Relaxed point defects in Pd2Sn (Pnma)

Each is one defect in a periodic cell, named by the atoms that it adds and removes. Nearby atoms may have rearranged, and its site needn't be the most stable one. Unless it was free, the lattice is the bulk crystal's, which may come from another functional.

One interstitial H atom (HPd32Sn16), relaxed in r2SCAN with the lattice free:
49
Lattice="5.7001 -0.0851 8.176 5.6657 0.0352 -8.1521 5.645 8.7128 -0.0509" pbc="T T T"
Sn 10.131 7.641 -7.297
Pd 5.861 1.195 -6.491
Pd 8.737 5.444 -5.833
Sn 7.311 3.277 -5.021
Pd 10.347 7.61 -4.627
Pd 6.679 1.048 -3.635
Pd 12.267 5.349 -3.595
Pd 6.616 5.455 -3.638
Sn 4.005 1.086 -3.203
Sn 9.606 5.442 -3.217
Sn 9.645 1.063 -3.143
Pd 8.207 3.253 -2.411
Pd 8.195 7.647 -2.447
Pd 13.895 7.565 -2.382
Pd 5.374 3.23 -1.753
Pd 11.042 7.579 -1.768
Pd 11.044 3.237 -1.722
Sn 6.771 5.434 -0.963
Sn 6.824 1.058 -0.947
Sn 12.48 5.412 -0.933
Pd 3.813 1.047 -0.514
Pd 9.493 1.033 -0.472
Pd 9.434 5.423 -0.538
Pd 13.18 3.228 0.445
Pd 7.474 3.256 0.434
Pd 7.479 7.631 0.437
Pd 13.161 7.604 0.441
Sn 4.488 3.249 0.87
Sn 10.132 3.255 0.875
Sn 10.183 7.571 0.858
H 1.795 0.496 1.352
Pd 5.918 1.07 1.655
Pd 5.914 5.437 1.668
Pd 11.599 5.397 1.675
Pd 8.76 5.364 2.328
Pd 3.102 1.036 2.374
Pd 8.76 0.997 2.376
Sn 7.323 3.192 3.113
Sn 12.99 7.531 3.115
Sn 7.35 7.475 3.196
Pd 4.64 3.201 3.561
Pd 10.344 3.185 3.559
Pd 10.307 7.551 3.554
Pd 6.62 1.01 4.483
Sn 9.654 5.353 4.96
Pd 8.233 3.16 5.734
Pd 11.059 7.53 6.419
Sn 6.833 1.024 7.135
Pd 9.484 5.335 7.639

One interstitial B atom (BPd32Sn16), relaxed in r2SCAN with the lattice free:
49
Lattice="5.774 -0.0001 8.2937 5.6533 0 -8.2119 -5.7136 8.6861 -0.0408" pbc="T T T"
Pd 5.936 1.061 -6.372
Pd 3.151 5.417 -5.799
Sn 1.664 3.267 -5.092
Sn 1.685 7.526 -4.992
Pd 4.728 3.229 -4.571
Pd -0.986 7.578 -4.612
Pd 6.772 1.06 -3.578
Pd 0.948 5.373 -3.606
Sn 4.09 1.061 -3.147
Sn 4.01 5.367 -3.133
Pd 2.544 3.184 -2.455
Pd -3.169 7.623 -2.496
Pd 2.567 7.538 -2.386
Pd 5.417 3.198 -1.658
Pd -0.322 3.297 -1.69
Pd -0.297 7.609 -1.699
Sn 1.081 1.061 -1.267
Sn 6.96 1.06 -0.906
Sn 1.174 5.414 -0.935
Sn 6.888 5.393 -0.894
Pd -1.898 5.427 -0.477
Pd 3.813 1.06 -0.371
Pd 3.815 5.38 -0.436
Pd 9.638 1.06 -0.334
Pd 1.849 3.152 0.501
Pd 7.62 3.236 0.521
Pd 1.906 7.571 0.48
Pd -3.864 7.655 0.46
B 2.105 1.06 0.875
Sn -1.156 3.257 0.958
Sn 4.617 3.28 0.992
Sn -1.097 7.527 0.951
Sn 4.558 7.55 0.999
Pd 6.023 1.06 1.65
Pd 0.365 5.366 1.716
Pd 6.079 5.441 1.757
Pd 3.279 1.06 2.543
Pd 8.873 1.06 2.503
Pd 3.212 5.39 2.454
Sn 1.724 7.54 3.161
Sn 1.745 3.281 3.26
Pd 4.757 3.255 3.704
Pd -0.957 7.552 3.663
Pd 6.659 1.06 4.429
Pd 1.009 5.434 4.647
Sn 4.071 5.44 5.12
Sn 4.075 1.06 5.201
Pd 2.627 3.269 5.867
Pd -0.262 7.51 6.562

One Sn vacancy (Pd32Sn15), relaxed in r2SCAN:
47
Lattice="-5.701 0 8.1601 -5.701 0 -8.1601 5.701 -8.6691 0" pbc="T T T"
Pd 0.338 -7.586 -6.451
Pd -2.639 -3.302 -5.808
Sn -4.032 -5.482 -4.978
Sn -4.014 -1.094 -4.973
Pd -0.978 -5.46 -4.616
Pd -6.679 -1.042 -4.616
Pd -4.751 -3.311 -3.623
Pd 1.113 -7.586 -3.543
Sn -1.718 -3.243 -3.209
Sn -1.464 -7.586 -2.88
Pd -3.133 -5.478 -2.381
Pd -8.834 -1.024 -2.381
Pd -3.17 -1.138 -2.346
Pd -0.296 -5.22 -1.861
Pd -5.997 -1.282 -1.861
Pd -6 -5.506 -1.676
Sn -4.534 -3.313 -0.901
Sn 1.167 -3.189 -0.901
Sn -4.289 -7.586 -0.839
Pd 0.568 -7.586 -0.804
Pd 3.4 -7.586 -0.572
Pd -7.577 -3.277 -0.476
Pd -1.876 -3.225 -0.476
Pd -3.715 -5.395 0.54
Pd 1.802 -5.407 0.491
Pd -9.416 -1.106 0.54
Pd -3.899 -1.094 0.491
Sn -1.058 -5.621 0.688
Sn -6.759 -0.881 0.688
Sn -6.935 -5.527 0.858
Sn -1.234 -0.975 0.858
Pd -5.522 -3.257 1.683
Pd 0.179 -3.245 1.683
Pd 0.357 -7.586 1.91
Pd -2.52 -7.586 2.228
Pd 3.205 -7.586 2.409
Pd -2.639 -3.2 2.353
Sn -4.014 -5.408 3.188
Sn -4.032 -1.019 3.182
Pd -1.043 -5.42 3.485
Pd -6.744 -1.082 3.485
Pd -4.751 -3.191 4.538
Pd 0.864 -7.586 4.706
Sn -1.775 -7.586 4.987
Sn -1.718 -3.259 4.951
Pd -3.17 -5.364 5.814
Pd -6 -0.995 6.484
